Relaxed structures from a DFT study of Zn at the Σ5 (001) twist grain boundary in fcc Cu

They can include metastable forms and reference structures, such as a clean host or a free molecule. Learned potentials proposed many of the starting structures, and made any amorphous part.

A periodic cell (Cu149Zn), relaxed in r2SCAN with the first 20 atoms held:
150
Lattice="5.6536 5.6536 0 -5.6536 5.6536 0 -2.8221 -0.5261 27.4167" pbc="T T T"
Cu 0.778 2.521 0.184
Cu -0.217 4.824 0.183
Cu -3.695 6.005 0.18
Cu 1.959 6.004 0.18
Cu -1.391 6.999 0.187
Cu 4.263 6.999 0.187
Cu 0.778 8.175 0.184
Cu -0.217 10.479 0.183
Cu -1.39 2.632 25.441
Cu -3.695 3.625 25.447
Cu -5.87 4.803 25.442
Cu -0.216 4.804 25.442
Cu -4.876 7.107 25.445
Cu 0.778 7.106 25.445
Cu -1.39 8.286 25.441
Cu -3.695 9.279 25.447
Cu -2.543 0.307 25.665
Cu -2.543 5.96 25.665
Cu -5.37 3.142 27.379
Cu 0.284 3.142 27.379
Cu -0.877 3.119 1.92
Cu -4.219 4.231 1.919
Cu 1.434 4.231 1.919
Cu -1.993 5.347 1.919
Cu 3.661 5.347 1.919
Cu -3.104 7.656 1.921
Cu 2.549 7.656 1.921
Cu -0.877 8.773 1.92
Cu 0.28 0.848 1.983
Cu 0.28 6.502 1.983
Cu -1.427 1.415 3.723
Cu 0.841 2.555 3.723
Cu -2.551 3.677 3.733
Cu 3.102 3.677 3.733
Cu -0.29 4.8 3.722
Cu -3.674 5.937 3.724
Cu 1.98 5.937 3.723
Cu -1.427 7.069 3.723
Cu 0.841 8.208 3.723
Cu -0.291 10.453 3.722
Cu 0.271 0.851 5.506
Cu -0.857 3.113 5.516
Cu -4.251 4.247 5.516
Cu 1.402 4.247 5.516
Cu -1.987 5.373 5.516
Cu 3.667 5.373 5.517
Cu 0.271 6.504 5.505
Cu -3.121 7.637 5.514
Cu 2.533 7.636 5.514
Cu -0.858 8.767 5.516
Cu -1.426 1.416 7.3
Cu 0.834 2.55 7.301
Cu -2.556 3.68 7.302
Cu -0.295 4.812 7.311
Cu -3.69 5.943 7.299
Cu 1.963 5.943 7.3
Cu -1.426 7.07 7.3
Cu 0.834 8.204 7.299
Cu -2.557 9.334 7.304
Cu -0.295 10.465 7.31
Cu -0.865 3.108 9.094
Cu -4.249 4.246 9.092
Cu 1.402 4.248 9.095
Cu -2.004 5.38 9.092
Cu 3.65 5.38 9.093
Cu -5.386 6.515 9.093
Cu 0.267 6.519 9.094
Cu -3.126 7.638 9.084
Cu 2.527 7.64 9.082
Cu -0.864 8.762 9.093
Cu -5.955 4.816 10.834
Cu -0.307 4.819 10.832
Cu -1.457 1.43 10.896
Cu 0.852 2.537 10.894
Cu -2.573 3.659 10.895
Cu -3.684 5.965 10.899
Cu 1.966 5.976 10.897
Cu -1.455 7.086 10.897
Cu 0.855 8.199 10.899
Cu -2.573 9.314 10.891
Cu -0.803 3.14 12.63
Cu -4.28 4.317 12.639
Cu 1.359 4.318 12.61
Cu -1.977 5.308 12.638
Cu 3.667 5.313 12.635
Cu -5.466 6.487 12.642
Cu 0.188 6.502 12.647
Cu -0.804 8.804 12.628
Cu -3.123 7.628 12.845
Cu -3.119 1.991 12.86
Cu -5.933 4.809 14.578
Cu -0.295 4.831 14.577
Cu -1.423 2.507 14.805
Cu -3.6 3.67 14.797
Zn 2.072 3.679 14.774
Cu -2.61 5.968 14.803
Cu 3.078 5.998 14.81
Cu -4.787 7.132 14.802
Cu 0.894 7.139 14.802
Cu -1.4 8.112 14.793
Cu -0.827 0.845 16.546
Cu 0.277 3.15 16.545
Cu -1.95 4.268 16.543
Cu -4.26 5.371 16.541
Cu 1.404 5.383 16.545
Cu -0.826 6.487 16.545
Cu 0.286 8.795 16.537
Cu -1.932 9.917 16.541
Cu -3.098 2.001 16.606
Cu -3.098 7.641 16.599
Cu -2.532 0.292 18.339
Cu -1.398 2.565 18.345
Cu -3.67 3.698 18.343
Cu 1.988 3.697 18.34
Cu -2.536 5.943 18.341
Cu -4.805 7.083 18.34
Cu 0.849 7.084 18.343
Cu -1.396 8.213 18.339
Cu -5.925 4.819 18.352
Cu -0.273 4.821 18.351
Cu -0.842 0.867 20.127
Cu -3.105 1.995 20.119
Cu -5.363 3.126 20.139
Cu 0.291 3.127 20.137
Cu -1.971 4.256 20.129
Cu -4.234 5.388 20.129
Cu 1.421 5.388 20.126
Cu -0.843 6.52 20.128
Cu -3.104 7.649 20.117
Cu -1.97 9.909 20.126
Cu -2.54 0.301 21.903
Cu -1.417 2.561 21.914
Cu -3.661 3.692 21.914
Cu -5.932 4.831 21.916
Cu -0.277 4.831 21.915
Cu -2.541 5.955 21.905
Cu -4.799 7.078 21.914
Cu 0.854 7.077 21.914
Cu -1.418 8.214 21.914
Cu -3.661 9.346 21.913
Cu -5.367 3.128 23.649
Cu 0.287 3.128 23.649
Cu -3.098 1.972 23.712
Cu -1.986 4.284 23.711
Cu -4.212 5.399 23.713
Cu 1.442 5.399 23.713
Cu -6.524 6.511 23.71
Cu -0.87 6.511 23.71
Cu -3.098 7.627 23.713
Cu -1.987 9.937 23.711

A periodic cell (Cu149Zn), relaxed in r2SCAN with the first 20 atoms held:
150
Lattice="5.6536 5.6536 0 -5.6536 5.6536 0 -2.8221 -0.5261 27.4167" pbc="T T T"
Cu 0.778 2.521 0.184
Cu -0.217 4.824 0.183
Cu -3.695 6.005 0.18
Cu 1.959 6.004 0.18
Cu -1.391 6.999 0.187
Cu 4.263 6.999 0.187
Cu 0.778 8.175 0.184
Cu -0.217 10.479 0.183
Cu -1.39 2.632 25.441
Cu -3.695 3.625 25.447
Cu -5.87 4.803 25.442
Cu -0.216 4.804 25.442
Cu -4.876 7.107 25.445
Cu 0.778 7.106 25.445
Cu -1.39 8.286 25.441
Cu -3.695 9.279 25.447
Cu -2.543 0.307 25.665
Cu -2.543 5.96 25.665
Cu -5.37 3.142 27.379
Cu 0.284 3.142 27.379
Cu -0.875 3.118 1.921
Cu -4.217 4.229 1.919
Cu 1.437 4.229 1.919
Cu -1.99 5.345 1.92
Cu 3.664 5.346 1.92
Cu -3.102 7.655 1.921
Cu 2.552 7.655 1.921
Cu -0.875 8.772 1.921
Cu 0.283 0.847 1.983
Cu 0.283 6.5 1.983
Cu -1.422 1.413 3.723
Cu 0.847 2.553 3.724
Cu -2.546 3.675 3.734
Cu 3.107 3.675 3.733
Cu -0.285 4.798 3.723
Cu -3.669 5.935 3.723
Cu 1.984 5.935 3.725
Cu -1.423 7.067 3.724
Cu 0.846 8.206 3.723
Cu -0.285 10.451 3.722
Cu 0.28 0.847 5.505
Cu -0.848 3.11 5.518
Cu -4.244 4.243 5.516
Cu 1.411 4.245 5.518
Cu -1.98 5.369 5.518
Cu 3.675 5.37 5.516
Cu 0.278 6.501 5.507
Cu -3.113 7.633 5.515
Cu 2.54 7.633 5.515
Cu -0.85 8.764 5.516
Cu -1.413 1.411 7.3
Cu 0.847 2.545 7.301
Cu -2.547 3.673 7.303
Cu -0.285 4.808 7.313
Cu -3.682 5.936 7.3
Cu 1.975 5.942 7.301
Cu -1.419 7.066 7.301
Cu 0.841 8.201 7.3
Cu -2.544 9.332 7.302
Cu -0.285 10.461 7.312
Cu -0.851 3.094 9.091
Cu -4.24 4.235 9.096
Cu 1.426 4.243 9.091
Cu -2 5.374 9.091
Cu 3.666 5.38 9.096
Cu -5.368 6.509 9.097
Cu 0.279 6.521 9.093
Cu -3.113 7.634 9.087
Cu 2.54 7.634 9.086
Cu -0.858 8.759 9.096
Cu -5.942 4.809 10.838
Cu -1.428 1.428 10.906
Cu 0.887 2.526 10.909
Cu -2.57 3.636 10.909
Zn -0.289 4.809 10.85
Cu -3.668 5.949 10.905
Cu 1.996 5.981 10.911
Cu -1.461 7.091 10.912
Cu 0.854 8.188 10.904
Cu -2.559 9.322 10.903
Cu -4.28 4.293 12.641
Cu 3.701 5.323 12.646
Cu -5.425 6.473 12.644
Cu -0.802 8.799 12.643
Cu -0.766 3.115 12.663
Cu 1.405 4.327 12.66
Cu -1.985 5.287 12.666
Cu 0.193 6.503 12.665
Cu -3.113 1.987 12.873
Cu -3.113 7.64 12.873
Cu -5.939 4.821 14.584
Cu -0.285 4.821 14.59
Cu -1.446 2.497 14.818
Cu -3.606 3.683 14.804
Cu 2.045 3.667 14.815
Cu -2.61 5.986 14.817
Cu 3.04 5.97 14.806
Cu -4.795 7.156 14.802
Cu 0.874 7.155 14.813
Cu -1.431 8.149 14.809
Cu -0.841 0.842 16.541
Cu 0.27 3.152 16.544
Cu -1.957 4.272 16.546
Cu -4.268 5.384 16.54
Cu 1.388 5.379 16.543
Cu -0.837 6.499 16.545
Cu 0.275 8.809 16.541
Cu -1.954 9.921 16.543
Cu -3.112 1.999 16.606
Cu -3.112 7.652 16.606
Cu -1.407 2.565 18.341
Cu -3.678 3.703 18.341
Cu 1.977 3.701 18.342
Cu -5.936 4.825 18.35
Cu -2.545 5.95 18.34
Cu 3.109 5.947 18.339
Cu -4.816 7.087 18.341
Cu 0.839 7.088 18.341
Cu -1.405 8.219 18.34
Cu -0.283 4.825 18.351
Cu -0.85 0.869 20.127
Cu -3.112 1.998 20.117
Cu -5.37 3.13 20.137
Cu 0.283 3.129 20.137
Cu -1.978 4.259 20.126
Cu -4.241 5.391 20.127
Cu 1.413 5.391 20.127
Cu -0.85 6.523 20.127
Cu -3.112 7.652 20.117
Cu -1.977 9.912 20.127
Cu -2.546 0.303 21.903
Cu -1.422 2.563 21.914
Cu -3.666 3.694 21.913
Cu -5.937 4.833 21.915
Cu -0.283 4.833 21.915
Cu -2.546 5.957 21.903
Cu -4.805 7.08 21.913
Cu 0.849 7.08 21.913
Cu -1.422 8.216 21.914
Cu -3.666 9.348 21.913
Cu -5.369 3.129 23.649
Cu 0.284 3.129 23.649
Cu -3.101 1.974 23.712
Cu -1.989 4.284 23.711
Cu -4.215 5.4 23.713
Cu 1.439 5.4 23.712
Cu -6.527 6.512 23.71
Cu -0.873 6.512 23.71
Cu -3.101 7.628 23.712
Cu -1.99 9.938 23.711

A periodic cell (Cu149Zn), relaxed in r2SCAN with the first 20 atoms held:
150
Lattice="5.6536 5.6536 0 -5.6536 5.6536 0 -2.8221 -0.5261 27.4167" pbc="T T T"
Cu 0.778 2.521 0.184
Cu -0.217 4.824 0.183
Cu -3.695 6.005 0.18
Cu 1.959 6.004 0.18
Cu -1.391 6.999 0.187
Cu 4.263 6.999 0.187
Cu 0.778 8.175 0.184
Cu -0.217 10.479 0.183
Cu -1.39 2.632 25.441
Cu -3.695 3.625 25.447
Cu -5.87 4.803 25.442
Cu -0.216 4.804 25.442
Cu -4.876 7.107 25.445
Cu 0.778 7.106 25.445
Cu -1.39 8.286 25.441
Cu -3.695 9.279 25.447
Cu -2.543 0.307 25.665
Cu -2.543 5.96 25.665
Cu -5.37 3.142 27.379
Cu 0.284 3.142 27.379
Cu -0.872 3.117 1.921
Cu -4.213 4.228 1.918
Cu 1.44 4.228 1.918
Cu -1.987 5.344 1.919
Cu 3.667 5.344 1.919
Cu -3.098 7.654 1.921
Cu 2.555 7.654 1.921
Cu -0.871 8.771 1.921
Cu 0.286 0.845 1.983
Cu 0.287 6.499 1.983
Cu -1.416 1.41 3.723
Cu 0.853 2.549 3.723
Cu -2.54 3.672 3.733
Cu 3.114 3.672 3.733
Cu -0.279 4.794 3.722
Cu -3.662 5.932 3.723
Cu 1.991 5.932 3.723
Cu -1.416 7.064 3.723
Cu 0.853 8.203 3.723
Cu -0.278 10.448 3.722
Cu 0.289 0.843 5.506
Cu -0.84 3.106 5.516
Cu -4.234 4.24 5.517
Cu 1.419 4.239 5.516
Cu -1.97 5.365 5.516
Cu 3.684 5.366 5.516
Cu 0.288 6.497 5.506
Cu -3.104 7.629 5.514
Cu 2.55 7.629 5.514
Cu -0.84 8.759 5.516
Cu -1.404 1.406 7.299
Cu 0.856 2.54 7.3
Cu -2.533 3.67 7.303
Cu -0.272 4.802 7.311
Cu -3.667 5.934 7.302
Cu 1.986 5.933 7.3
Cu -1.404 7.06 7.301
Cu 0.856 8.194 7.3
Cu -2.534 9.324 7.301
Cu -0.272 10.456 7.311
Cu -0.837 3.094 9.093
Cu -4.221 4.234 9.094
Cu 1.433 4.235 9.092
Cu -1.973 5.367 9.095
Cu 3.678 5.369 9.092
Cu -5.36 6.504 9.094
Cu 0.295 6.505 9.095
Cu -3.098 7.629 9.084
Cu 2.556 7.627 9.083
Cu -0.838 8.752 9.092
Cu -5.927 4.799 10.834
Cu -0.267 4.796 10.832
Cu -1.426 1.416 10.902
Cu 0.885 2.529 10.895
Cu -2.536 3.639 10.896
Cu -3.651 5.955 10.892
Cu 2.003 5.957 10.897
Cu -1.422 7.078 10.897
Cu 0.886 8.185 10.894
Cu -2.54 9.304 10.898
Cu -0.757 3.114 12.648
Cu -4.242 4.302 12.629
Cu 1.4 4.307 12.633
Cu -1.935 5.296 12.616
Cu 3.704 5.297 12.646
Cu -5.419 6.466 12.628
Cu 0.234 6.476 12.63
Cu -0.756 8.783 12.643
Cu -3.101 7.653 12.844
Cu -3.106 1.982 12.861
Cu -5.945 4.835 14.579
Cu -0.274 4.812 14.576
Cu -1.469 2.515 14.809
Cu -3.646 3.656 14.81
Cu 2.044 3.687 14.802
Zn -2.639 5.976 14.774
Cu 3.034 5.985 14.799
Cu 0.849 7.146 14.799
Cu -4.828 7.198 14.785
Cu -1.44 8.177 14.81
Cu -0.854 0.858 16.538
Cu 0.257 3.165 16.545
Cu -1.975 4.269 16.547
Cu -4.293 5.39 16.538
Cu 1.379 5.385 16.54
Cu -0.845 6.503 16.545
Cu 0.258 8.807 16.546
Cu -1.964 9.936 16.545
Cu -3.128 1.997 16.607
Cu -3.128 7.665 16.599
Cu -1.418 2.57 18.343
Cu -3.692 3.706 18.341
Cu 1.966 3.708 18.342
Cu -2.558 5.955 18.339
Cu 3.1 5.953 18.342
Cu -4.827 7.094 18.34
Cu 0.829 7.089 18.346
Cu -1.418 8.224 18.34
Cu -5.949 4.832 18.352
Cu -0.294 4.83 18.351
Cu -0.859 0.874 20.13
Cu -3.12 2.002 20.119
Cu -5.38 3.133 20.137
Cu 0.275 3.133 20.138
Cu -1.988 4.263 20.126
Cu -4.25 5.396 20.127
Cu 1.404 5.394 20.129
Cu -0.86 6.527 20.128
Cu -3.12 7.656 20.117
Cu -1.986 9.916 20.129
Cu -2.552 0.306 21.904
Cu -1.428 2.566 21.915
Cu -3.673 3.697 21.913
Cu -5.943 4.836 21.916
Cu -0.29 4.835 21.915
Cu -2.552 5.959 21.904
Cu -4.81 7.083 21.914
Cu 0.843 7.082 21.914
Cu -1.428 8.219 21.914
Cu -3.672 9.35 21.915
Cu -5.373 3.13 23.649
Cu 0.281 3.131 23.65
Cu -3.104 1.975 23.712
Cu -1.992 4.286 23.711
Cu -4.218 5.401 23.713
Cu 1.435 5.401 23.712
Cu -6.529 6.513 23.71
Cu -0.876 6.513 23.711
Cu -3.104 7.629 23.712
Cu -1.992 9.94 23.712

A periodic cell (Cu149Zn), relaxed in r2SCAN with the first 20 atoms held:
150
Lattice="5.6536 5.6536 0 -5.6536 5.6536 0 -2.8221 -0.5261 27.4167" pbc="T T T"
Cu 0.778 2.521 0.184
Cu -0.217 4.824 0.183
Cu -3.695 6.005 0.18
Cu 1.959 6.004 0.18
Cu -1.391 6.999 0.187
Cu 4.263 6.999 0.187
Cu 0.778 8.175 0.184
Cu -0.217 10.479 0.183
Cu -1.39 2.632 25.441
Cu -3.695 3.625 25.447
Cu -5.87 4.803 25.442
Cu -0.216 4.804 25.442
Cu -4.876 7.107 25.445
Cu 0.778 7.106 25.445
Cu -1.39 8.286 25.441
Cu -3.695 9.279 25.447
Cu -2.543 0.307 25.665
Cu -2.543 5.96 25.665
Cu -5.37 3.142 27.379
Cu 0.284 3.142 27.379
Cu -0.874 3.121 1.921
Cu -4.216 4.232 1.918
Cu 1.438 4.232 1.919
Cu -1.989 5.349 1.92
Cu 3.665 5.349 1.92
Cu -3.101 7.658 1.921
Cu 2.553 7.658 1.921
Cu -0.874 8.775 1.921
Cu 0.284 0.85 1.983
Cu 0.284 6.503 1.982
Cu -1.42 1.419 3.723
Cu 0.849 2.558 3.723
Cu -2.544 3.681 3.733
Cu 3.11 3.681 3.733
Cu -0.283 4.803 3.722
Cu -3.667 5.941 3.723
Cu 1.987 5.941 3.723
Cu -1.42 7.073 3.723
Cu 0.848 8.212 3.723
Cu -0.283 10.457 3.722
Cu 0.282 0.856 5.506
Cu -0.846 3.118 5.516
Cu -4.24 4.252 5.516
Cu 1.413 4.252 5.516
Cu -1.976 5.378 5.516
Cu 3.678 5.379 5.516
Cu 0.282 6.51 5.505
Cu -3.11 7.641 5.514
Cu 2.544 7.642 5.514
Cu -0.847 8.772 5.516
Cu -1.412 1.424 7.301
Cu 0.848 2.558 7.3
Cu -2.542 3.687 7.303
Cu -0.28 4.819 7.311
Cu -3.676 5.95 7.3
Cu 1.977 5.95 7.3
Cu -1.412 7.076 7.3
Cu 0.847 8.21 7.299
Cu -2.542 9.341 7.301
Cu -0.281 10.473 7.31
Cu -0.847 3.119 9.095
Cu -4.234 4.255 9.091
Cu 1.424 4.256 9.093
Cu -1.986 5.388 9.094
Cu 3.669 5.388 9.093
Cu -5.368 6.527 9.094
Cu 0.284 6.526 9.093
Cu -3.107 7.648 9.082
Cu 2.544 7.648 9.084
Cu -0.848 8.77 9.093
Cu -5.935 4.823 10.833
Cu -0.279 4.828 10.832
Cu -1.436 1.443 10.892
Cu 0.881 2.556 10.896
Cu -2.559 3.672 10.894
Cu -3.666 5.979 10.895
Cu 1.99 5.978 10.896
Cu -1.438 7.096 10.898
Cu 0.869 8.207 10.898
Cu -2.549 9.323 10.898
Cu -0.777 3.162 12.613
Cu -4.266 4.335 12.638
Cu 1.405 4.335 12.644
Cu -1.96 5.326 12.633
Cu 3.705 5.327 12.629
Cu -5.436 6.507 12.633
Cu 0.212 6.497 12.637
Cu -0.779 8.802 12.642
Cu -3.126 1.997 12.845
Cu -3.109 7.648 12.861
Cu -5.951 4.816 14.578
Cu -0.275 4.833 14.577
Zn -1.433 2.472 14.778
Cu 2.031 3.647 14.805
Cu -3.629 3.675 14.804
Cu 3.005 5.94 14.791
Cu -2.6 5.964 14.804
Cu -4.767 7.119 14.807
Cu 0.858 7.154 14.799
Cu -1.442 8.143 14.801
Cu -0.845 0.819 16.54
Cu 0.275 3.137 16.546
Cu -1.959 4.266 16.547
Cu -4.265 5.369 16.545
Cu 1.378 5.368 16.543
Cu -0.84 6.492 16.542
Cu 0.263 8.801 16.542
Cu -1.967 9.91 16.539
Cu -3.122 1.985 16.599
Cu -3.109 7.638 16.606
Cu -1.411 2.554 18.34
Cu -3.681 3.692 18.34
Cu 1.974 3.691 18.343
Cu -2.545 5.941 18.344
Cu 3.104 5.938 18.337
Cu -4.818 7.074 18.34
Cu 0.834 7.079 18.342
Cu -1.409 8.211 18.343
Cu -5.941 4.814 18.352
Cu -0.285 4.815 18.351
Cu -0.853 0.861 20.127
Cu -3.114 1.991 20.117
Cu -5.372 3.122 20.139
Cu 0.281 3.121 20.136
Cu -1.98 4.251 20.127
Cu -4.243 5.383 20.127
Cu 1.41 5.384 20.128
Cu -0.852 6.516 20.129
Cu -3.115 7.645 20.119
Cu -1.981 9.905 20.128
Cu -2.548 0.298 21.904
Cu -1.424 2.557 21.914
Cu -3.667 3.689 21.914
Cu -5.938 4.828 21.916
Cu -0.285 4.828 21.915
Cu -2.548 5.952 21.904
Cu -4.807 7.075 21.913
Cu 0.847 7.075 21.915
Cu -1.424 8.211 21.915
Cu -3.668 9.343 21.914
Cu -5.37 3.127 23.649
Cu 0.283 3.126 23.649
Cu -3.101 1.971 23.713
Cu -1.99 4.282 23.711
Cu -4.216 5.397 23.713
Cu 1.438 5.397 23.713
Cu -6.527 6.509 23.71
Cu -0.874 6.509 23.71
Cu -3.102 7.625 23.712
Cu -1.99 9.936 23.711

A periodic cell (Cu149Zn), relaxed in r2SCAN with the first 20 atoms held:
150
Lattice="5.6536 5.6536 0 -5.6536 5.6536 0 -2.8221 -0.5261 27.4167" pbc="T T T"
Cu 0.778 2.521 0.184
Cu -0.217 4.824 0.183
Cu -3.695 6.005 0.18
Cu 1.959 6.004 0.18
Cu -1.391 6.999 0.187
Cu 4.263 6.999 0.187
Cu 0.778 8.175 0.184
Cu -0.217 10.479 0.183
Cu -1.39 2.632 25.441
Cu -3.695 3.625 25.447
Cu -5.87 4.803 25.442
Cu -0.216 4.804 25.442
Cu -4.876 7.107 25.445
Cu 0.778 7.106 25.445
Cu -1.39 8.286 25.441
Cu -3.695 9.279 25.447
Cu -2.543 0.307 25.665
Cu -2.543 5.96 25.665
Cu -5.37 3.142 27.379
Cu 0.284 3.142 27.379
Cu -0.871 3.119 1.921
Cu -4.213 4.23 1.918
Cu 1.441 4.23 1.918
Cu -1.986 5.347 1.92
Cu 3.668 5.347 1.92
Cu -3.098 7.656 1.921
Cu 2.556 7.656 1.921
Cu -0.87 8.773 1.922
Cu 0.287 0.848 1.983
Cu 0.287 6.502 1.983
Cu -1.414 1.416 3.724
Cu 0.854 2.554 3.724
Cu -2.538 3.677 3.733
Cu 3.115 3.677 3.734
Cu -0.277 4.799 3.722
Cu -3.661 5.937 3.724
Cu 1.993 5.937 3.724
Cu -1.415 7.069 3.724
Cu 0.855 8.208 3.724
Cu -0.277 10.453 3.723
Cu 0.291 0.851 5.507
Cu -0.838 3.113 5.517
Cu -4.232 4.247 5.517
Cu 1.422 4.247 5.517
Cu -1.968 5.373 5.517
Cu 3.686 5.374 5.516
Cu 0.29 6.504 5.505
Cu -3.102 7.636 5.515
Cu 2.552 7.636 5.516
Cu -0.838 8.767 5.517
Cu -1.399 1.417 7.302
Cu 0.86 2.551 7.302
Cu -2.531 3.68 7.303
Cu -0.27 4.813 7.313
Cu -3.665 5.943 7.301
Cu 1.988 5.943 7.301
Cu -1.402 7.069 7.3
Cu 0.858 8.202 7.3
Cu -2.531 9.335 7.302
Cu -0.269 10.466 7.311
Cu -3.095 1.985 9.084
Cu -0.832 3.11 9.096
Cu -4.22 4.243 9.09
Cu 1.436 4.25 9.097
Cu -1.972 5.379 9.096
Cu 3.683 5.38 9.092
Cu -5.352 6.517 9.096
Cu 0.296 6.518 9.095
Cu -3.094 7.642 9.083
Cu -0.836 8.761 9.092
Cu -5.919 4.807 10.832
Cu -0.265 4.819 10.842
Cu -1.415 1.427 10.895
Cu 0.903 2.546 10.9
Cu -2.544 3.658 10.895
Cu -3.647 5.963 10.893
Cu 2.007 5.976 10.895
Cu -1.427 7.091 10.899
Cu 0.883 8.194 10.898
Cu -2.535 9.321 10.902
Cu -4.244 4.303 12.638
Cu -1.955 5.328 12.641
Cu 3.729 5.326 12.639
Cu -5.395 6.464 12.632
Cu 0.22 6.495 12.641
Cu -0.766 8.795 12.648
Zn -0.743 3.13 12.675
Cu 1.437 4.356 12.652
Cu -3.118 1.979 12.869
Cu -3.101 7.656 12.866
Cu -5.944 4.819 14.583
Cu -0.295 4.837 14.6
Cu -1.469 2.493 14.833
Cu -3.631 3.672 14.814
Cu 2.021 3.659 14.818
Cu -2.637 5.976 14.8
Cu 3.016 5.958 14.795
Cu -4.814 7.149 14.808
Cu 0.853 7.155 14.804
Cu -1.452 8.149 14.804
Cu -0.86 0.832 16.542
Cu 0.254 3.148 16.549
Cu -1.975 4.272 16.546
Cu -4.283 5.379 16.543
Cu 1.372 5.377 16.543
Cu -0.856 6.498 16.541
Cu 0.255 8.804 16.543
Cu -1.972 9.916 16.541
Cu -3.133 1.989 16.606
Cu -3.127 7.645 16.605
Cu -1.422 2.561 18.339
Cu -3.692 3.698 18.341
Cu 1.963 3.697 18.341
Cu -2.558 5.947 18.341
Cu 3.095 5.943 18.34
Cu -4.831 7.082 18.341
Cu 0.823 7.084 18.342
Cu -1.42 8.216 18.341
Cu -5.951 4.82 18.352
Cu -0.297 4.823 18.35
Cu -0.861 0.866 20.128
Cu -3.123 1.995 20.117
Cu -5.381 3.127 20.138
Cu 0.272 3.127 20.135
Cu -1.989 4.256 20.126
Cu -4.252 5.388 20.128
Cu 1.402 5.388 20.127
Cu -0.861 6.52 20.129
Cu -3.123 7.649 20.118
Cu -1.989 9.909 20.128
Cu -2.553 0.301 21.904
Cu -1.429 2.561 21.914
Cu -3.673 3.692 21.913
Cu -5.944 4.831 21.915
Cu -0.291 4.831 21.915
Cu -2.553 5.955 21.904
Cu -4.813 7.078 21.913
Cu 0.842 7.078 21.914
Cu -1.43 8.214 21.915
Cu -3.674 9.346 21.913
Cu -5.373 3.128 23.649
Cu 0.28 3.128 23.649
Cu -3.104 1.973 23.712
Cu -1.993 4.283 23.711
Cu -4.219 5.399 23.712
Cu 1.435 5.399 23.712
Cu -6.53 6.511 23.711
Cu -0.877 6.511 23.711
Cu -3.105 7.627 23.712
Cu -1.993 9.937 23.711
